Relaxed structures: P4/nmm LaOF(100) on P-1 HfZrO4(101) [baddeleyite (-101)]

3 cells of LaOF(100) on 2 of HfZrO4(101), with [011] along [10-1]; the film is strained by +4.2% and −4.8% in the plane and +0.4% along its normal. The learned potential PET-MAD placed the film on the substrate, for up to three pairs of terminations. DFT then relaxed up to 6 Å on each side of the interface, with the rest of the substrate held and the rest of the film rigid, and the same atoms of each slab alone.

The interface (27 F, 20 Hf, 27 La, 107 O and 20 Zr atoms), relaxed in r2SCAN+rVV10:
201
Lattice="0.001 6.738 0 -10.3872 0 0 0 0 51.2" pbc="T T F"
O -5.539 0.855 6.754
O -0.345 0.855 6.754
O -6.368 3.836 7.677
O -1.175 3.836 7.677
Zr -5.311 5.802 7.698
Zr -0.117 5.802 7.698
O -9.09 4.189 7.892
O -3.897 4.189 7.892
Zr -10.237 2.324 8.077
Zr -5.044 2.324 8.077
O -9.373 0.339 8.742
O -4.179 0.339 8.742
O -6.825 6.022 8.931
O -1.632 6.022 8.931
Hf -7.577 4.038 9.374
Hf -2.383 4.038 9.374
O -6.472 2.04 9.583
O -1.278 2.04 9.583
O -8.978 2.516 9.912
O -3.784 2.516 9.912
Hf -7.94 0.568 10.125
Hf -2.746 0.568 10.125
O -8.601 5.343 10.652
O -3.408 5.343 10.652
O -6.024 4.213 10.843
O -0.831 4.213 10.843
Zr -5.363 2.322 11.509
Zr -0.17 2.322 11.509
O -6.402 0.323 11.659
O -1.208 0.323 11.659
O -9.065 0.786 11.908
O -3.871 0.786 11.908
Zr -10.119 5.521 12.013
Zr -4.926 5.521 12.013
O -9.47 3.595 12.685
O -4.277 3.595 12.685
O -6.883 2.486 12.876
O -1.69 2.486 12.876
Hf -7.534 0.533 13.487
Hf -2.34 0.533 13.487
O -6.498 5.287 13.635
O -1.305 5.287 13.635
O -8.991 5.774 13.89
O -3.798 5.774 13.89
Hf -7.957 3.79 14.038
Hf -2.764 3.79 14.038
O -8.608 1.837 14.65
O -3.414 1.837 14.65
O -6.02 0.728 14.84
O -0.827 0.728 14.84
Zr -5.374 5.521 15.486
Zr -0.18 5.521 15.486
O -6.427 3.54 15.625
O -1.234 3.54 15.625
O -9.076 4.016 15.868
O -3.882 4.016 15.868
Zr -10.129 2.035 16.008
Zr -4.936 2.035 16.008
O -9.484 0.089 16.653
O -4.29 0.089 16.653
O -6.896 5.718 16.844
O -1.702 5.718 16.844
Hf -7.546 3.766 17.455
Hf -2.352 3.766 17.455
O -6.512 1.782 17.603
O -1.318 1.782 17.603
O -9.005 2.268 17.858
O -3.811 2.268 17.858
Hf -7.97 0.285 18.006
Hf -2.777 0.285 18.006
O -8.62 5.07 18.618
O -3.426 5.07 18.618
O -6.033 3.961 18.808
O -0.839 3.961 18.808
Zr -5.387 2.016 19.454
Zr -0.193 2.016 19.454
O -6.441 0.034 19.593
O -1.247 0.034 19.593
O -9.089 0.511 19.836
O -3.895 0.511 19.836
Zr -10.142 5.267 19.976
Zr -4.948 5.267 19.976
O -9.496 3.322 20.621
O -4.302 3.322 20.621
O -6.909 2.213 20.812
O -1.715 2.213 20.812
Hf -7.559 0.278 21.449
Hf -2.384 0.27 21.431
O -6.516 5.047 21.565
O -1.321 4.994 21.608
O -9.021 5.506 21.827
O -3.821 5.498 21.816
Hf -7.976 3.526 21.937
Hf -2.807 3.498 22.004
O -8.682 1.595 22.561
O -3.482 1.579 22.553
O -0.941 0.395 22.879
O -6.137 0.461 22.905
Zr -5.375 5.247 23.401
O -6.449 3.326 23.504
Zr -0.211 5.24 23.452
O -1.236 3.274 23.648
O -3.887 3.745 23.836
O -9.066 3.772 23.794
Zr -10.189 1.732 23.972
Zr -4.94 1.822 24.049
O -4.178 6.597 24.439
O -9.365 6.548 24.509
O -6.593 5.397 25.033
O -1.448 5.345 25.122
Hf -7.675 3.492 25.271
O -1.328 1.343 25.525
O -6.53 1.717 25.528
Hf -2.242 3.385 25.62
O -9.096 2.03 25.744
Hf -7.867 0.139 25.805
O -3.794 1.984 25.866
Hf -2.869 6.619 25.871
O -8.459 4.843 26.5
O -3.501 4.772 26.482
O -1.587 3.161 27.563
La -0.222 1.198 27.725
O -8.214 0.515 27.76
F -2.694 0.351 27.906
La -4.402 3.273 28.073
F -6.894 2.906 28.204
O -5.434 5.205 28.471
La -7.74 5.139 28.64
F -10.237 5.727 28.841
O -10.262 1.931 29.906
F -5.154 1.893 30.126
O -3.392 4.039 30.064
La -1.056 4.062 30.067
La -7.835 1.731 30.228
La -4.417 6.242 30.211
O -6.904 6.444 30.419
F -1.919 6.352 30.545
F -8.711 4.054 30.566
O -8.666 0.838 32.248
La -0.659 0.933 32.185
F -6.787 2.953 32.219
O -1.672 3.057 32.167
La -4.096 3.157 32.228
O -5.129 5.26 32.239
F -3.449 0.804 32.332
F -10.323 5.28 32.291
La -7.604 5.403 32.355
La -7.894 1.802 34.287
O -10.315 1.925 34.287
F -5.172 1.967 34.289
La -0.969 4.048 34.287
F -8.634 4.213 34.289
O -3.39 4.171 34.287
La -4.431 6.294 34.287
O -6.852 6.417 34.287
F -1.709 6.459 34.289
O -8.622 0.811 36.325
F -3.376 0.768 36.327
La -0.656 0.934 36.325
F -6.838 3.014 36.327
O -1.696 3.057 36.325
La -4.118 3.18 36.325
F -10.3 5.26 36.327
O -5.159 5.303 36.325
La -7.58 5.426 36.325
La -7.894 1.802 38.364
O -10.315 1.925 38.363
F -5.172 1.967 38.365
La -0.969 4.048 38.364
F -8.634 4.213 38.365
O -3.39 4.171 38.363
La -4.431 6.294 38.364
O -6.852 6.417 38.363
F -1.709 6.459 38.365
O -8.623 0.811 40.407
F -3.378 0.759 40.412
La -0.654 0.936 40.375
F -6.84 3.005 40.412
O -1.698 3.057 40.407
La -4.116 3.182 40.375
F -10.302 5.251 40.412
O -5.16 5.303 40.407
La -7.578 5.428 40.375
F -5.163 1.954 42.444
F -8.625 4.2 42.444
F -1.7 6.446 42.444
La -7.908 1.78 42.52
O -10.342 1.89 42.465
La -0.983 4.026 42.52
O -3.417 4.136 42.465
La -4.445 6.272 42.52
O -6.88 6.382 42.465
O -8.705 0.7 44.449
F -3.376 0.745 44.393
La -0.677 0.903 44.379
O -1.78 2.946 44.449
F -6.838 2.991 44.393
La -4.14 3.149 44.379
F -10.3 5.237 44.393
O -5.242 5.191 44.449
La -7.602 5.395 44.379

The strained slab of P4/nmm LaOF(100) alone (27 F, 27 La and 27 O atoms), relaxed in r2SCAN+rVV10:
81
Lattice="0.001 6.738 0 -10.3872 0 0 0 0 30.24" pbc="T T F"
O -8.709 0.694 7.016
O -1.783 2.94 7.016
O -5.245 5.186 7.016
F -3.36 0.752 7.057
La -0.671 0.906 7.11
F -6.822 2.998 7.057
La -4.133 3.152 7.11
F -10.284 5.244 7.057
La -7.595 5.398 7.11
La -7.907 1.789 8.932
La -0.982 4.035 8.932
La -4.444 6.281 8.932
O -10.333 1.907 8.997
F -5.158 1.962 9.019
F -8.621 4.208 9.019
O -3.408 4.152 8.997
O -6.87 6.399 8.997
F -1.695 6.454 9.019
O -8.63 0.799 11.045
F -3.383 0.753 11.043
F -6.846 2.998 11.043
O -1.705 3.045 11.045
F -10.307 5.245 11.043
O -5.167 5.291 11.045
La -0.662 0.925 11.073
La -4.124 3.171 11.073
La -7.586 5.417 11.073
La -7.895 1.802 13.084
O -10.316 1.925 13.084
F -5.172 1.967 13.085
La -0.97 4.048 13.084
F -8.634 4.213 13.085
O -3.39 4.171 13.084
La -4.432 6.294 13.084
O -6.853 6.417 13.084
F -1.709 6.459 13.085
O -8.622 0.811 15.121
F -3.377 0.768 15.123
La -0.656 0.934 15.122
F -6.839 3.014 15.123
O -1.697 3.057 15.121
La -4.118 3.18 15.122
F -10.301 5.26 15.123
O -5.159 5.303 15.121
La -7.58 5.426 15.122
La -7.895 1.802 17.16
O -10.316 1.925 17.16
F -5.172 1.967 17.161
La -0.97 4.048 17.16
F -8.634 4.213 17.161
O -3.39 4.171 17.16
La -4.432 6.294 17.16
O -6.853 6.417 17.16
F -1.709 6.459 17.161
O -8.624 0.811 19.203
F -3.378 0.759 19.208
La -0.654 0.936 19.172
F -6.84 3.005 19.208
O -1.698 3.057 19.203
La -4.116 3.182 19.172
F -10.302 5.251 19.208
O -5.161 5.303 19.203
La -7.578 5.428 19.172
F -5.164 1.954 21.24
F -8.626 4.2 21.24
F -1.701 6.446 21.24
La -7.908 1.78 21.316
O -10.343 1.89 21.262
La -0.983 4.026 21.316
O -3.418 4.136 21.262
La -4.445 6.272 21.316
O -6.88 6.382 21.262
O -8.706 0.7 23.245
F -3.376 0.745 23.189
La -0.678 0.903 23.175
O -1.78 2.946 23.245
F -6.838 2.991 23.189
La -4.14 3.149 23.175
F -10.3 5.237 23.189
O -5.243 5.191 23.245
La -7.602 5.395 23.175

The interface (27 F, 20 Hf, 27 La, 107 O and 20 Zr atoms), relaxed in r2SCAN+rVV10:
201
Lattice="0.001 6.738 0 -10.3872 0 0 0 0 51.2" pbc="T T F"
O -7.329 5.844 6.764
O -2.135 5.844 6.764
O -6.52 2.094 7.666
O -1.327 2.094 7.666
Hf -7.571 4.057 7.691
Hf -2.377 4.057 7.691
O -8.968 2.438 7.871
O -3.774 2.438 7.871
Hf -7.829 0.579 8.074
Hf -2.635 0.579 8.074
O -8.725 5.322 8.704
O -3.531 5.322 8.704
O -6.083 4.267 8.934
O -0.889 4.267 8.934
Zr -5.305 2.293 9.367
Zr -0.112 2.293 9.367
O -6.433 0.296 9.578
O -1.24 0.296 9.578
O -9.071 0.764 9.894
O -3.878 0.764 9.894
Zr -10.131 5.556 10.118
Zr -4.938 5.556 10.118
O -9.462 3.598 10.654
O -4.268 3.598 10.654
O -6.862 2.464 10.857
O -1.668 2.464 10.857
Hf -7.533 0.568 11.483
Hf -2.339 0.568 11.483
O -6.511 5.305 11.646
O -1.318 5.305 11.646
O -8.998 5.781 11.911
O -3.805 5.781 11.911
Hf -7.953 3.766 12.016
Hf -2.759 3.766 12.016
O -8.608 1.837 12.658
O -3.414 1.837 12.658
O -6.02 0.728 12.848
O -0.827 0.728 12.848
Zr -5.374 5.521 13.494
Zr -0.18 5.521 13.494
O -6.427 3.54 13.633
O -1.234 3.54 13.633
O -9.076 4.016 13.876
O -3.882 4.016 13.876
Zr -10.129 2.035 14.016
Zr -4.936 2.035 14.016
O -9.484 0.089 14.661
O -4.29 0.089 14.661
O -6.896 5.718 14.852
O -1.702 5.718 14.852
Hf -7.546 3.766 15.463
Hf -2.352 3.766 15.463
O -6.512 1.782 15.611
O -1.318 1.782 15.611
O -9.005 2.268 15.866
O -3.811 2.268 15.866
Hf -7.97 0.285 16.014
Hf -2.777 0.285 16.014
O -8.62 5.07 16.626
O -3.426 5.07 16.626
O -6.033 3.961 16.816
O -0.839 3.961 16.816
Zr -5.387 2.016 17.462
Zr -0.193 2.016 17.462
O -6.441 0.034 17.601
O -1.247 0.034 17.601
O -9.089 0.511 17.844
O -3.895 0.511 17.844
Zr -10.142 5.267 17.984
Zr -4.948 5.267 17.984
O -9.496 3.322 18.629
O -4.302 3.322 18.629
O -6.909 2.213 18.82
O -1.715 2.213 18.82
Hf -7.559 0.261 19.432
Hf -2.366 0.261 19.432
O -6.524 5.015 19.579
O -1.331 5.015 19.579
O -9.017 5.501 19.834
O -3.823 5.501 19.834
Hf -7.983 3.517 19.982
Hf -2.789 3.517 19.982
O -8.633 1.565 20.594
O -3.44 1.565 20.594
O -6.046 0.456 20.785
O -0.852 0.456 20.785
Zr -0.187 5.257 21.432
Zr -5.398 5.265 21.452
O -1.262 3.249 21.604
O -6.455 3.3 21.567
O -9.107 3.743 21.802
O -3.907 3.747 21.812
Zr -4.966 1.77 21.915
Zr -10.138 1.747 21.98
O -9.464 6.57 22.558
O -4.264 6.585 22.565
O -1.642 5.382 22.884
O -6.829 5.451 22.912
Hf -7.589 3.491 23.386
Hf -2.37 3.483 23.434
O -6.537 1.567 23.489
O -1.37 1.513 23.631
O -9.055 2.006 23.83
O -3.882 2.026 23.792
Hf -8.016 0.077 24.043
Hf -2.77 6.709 23.977
O -8.768 4.844 24.423
O -3.592 4.787 24.487
O -6.386 3.634 25.014
O -1.134 3.596 25.085
Zr -5.301 1.738 25.276
O -1.271 6.334 25.52
O -6.464 6.699 25.522
Zr -0.357 1.637 25.613
O -3.865 0.264 25.732
O -9.163 0.238 25.837
Zr -5.103 5.121 25.794
Zr -10.083 4.871 25.858
O -9.481 3.024 26.496
O -4.502 3.092 26.498
O -0.997 1.401 27.582
La -2.354 6.17 27.729
O -4.753 5.502 27.767
F -10.244 5.375 27.924
La -8.568 1.5 28.066
F -6.065 1.151 28.174
O -7.531 3.434 28.463
La -5.227 3.381 28.64
F -2.724 3.96 28.825
O -2.708 0.164 29.905
F -7.808 0.134 30.112
O -9.572 2.275 30.056
La -1.523 2.296 30.059
La -8.554 4.48 30.195
La -5.136 6.709 30.22
O -6.067 4.684 30.411
F -0.664 4.585 30.539
F -4.255 2.294 30.56
F -6.183 1.195 32.211
O -0.908 1.295 32.16
La -8.872 1.397 32.221
O -7.84 3.501 32.23
O -4.305 5.817 32.239
La -1.923 5.909 32.179
F -2.647 3.521 32.287
La -5.367 3.643 32.347
F -9.518 5.782 32.321
La -5.075 0.043 34.279
F -7.798 0.208 34.28
O -2.655 0.166 34.279
La -1.613 2.289 34.279
O -9.579 2.412 34.279
F -4.335 2.454 34.28
La -8.537 4.535 34.279
O -6.116 4.658 34.279
F -0.872 4.7 34.28
F -6.131 1.255 36.318
O -0.886 1.298 36.316
La -8.851 1.42 36.317
O -7.81 3.543 36.316
F -2.668 3.501 36.318
La -5.389 3.666 36.317
F -9.593 5.747 36.318
O -4.348 5.79 36.316
La -1.926 5.912 36.317
La -5.075 0.043 38.355
F -7.798 0.208 38.356
O -2.655 0.166 38.355
La -1.613 2.289 38.355
O -9.579 2.412 38.355
F -4.335 2.454 38.356
La -8.537 4.535 38.355
O -6.116 4.658 38.355
F -0.872 4.7 38.356
F -6.13 1.245 40.403
O -0.884 1.297 40.398
La -8.854 1.422 40.367
O -7.809 3.543 40.398
F -2.667 3.491 40.403
La -5.391 3.668 40.367
F -9.592 5.737 40.403
O -4.346 5.789 40.398
La -1.928 5.914 40.367
F -7.806 0.195 42.435
F -4.344 2.441 42.435
F -0.881 4.687 42.435
La -5.062 0.02 42.512
O -2.627 0.13 42.457
La -1.599 2.266 42.512
O -9.552 2.376 42.457
La -8.524 4.512 42.512
O -6.089 4.622 42.457
F -6.132 1.231 44.384
O -0.802 1.186 44.44
La -8.83 1.39 44.37
O -7.727 3.432 44.44
F -2.669 3.477 44.384
La -5.367 3.636 44.37
F -9.594 5.723 44.384
O -4.264 5.678 44.44
La -1.905 5.882 44.37
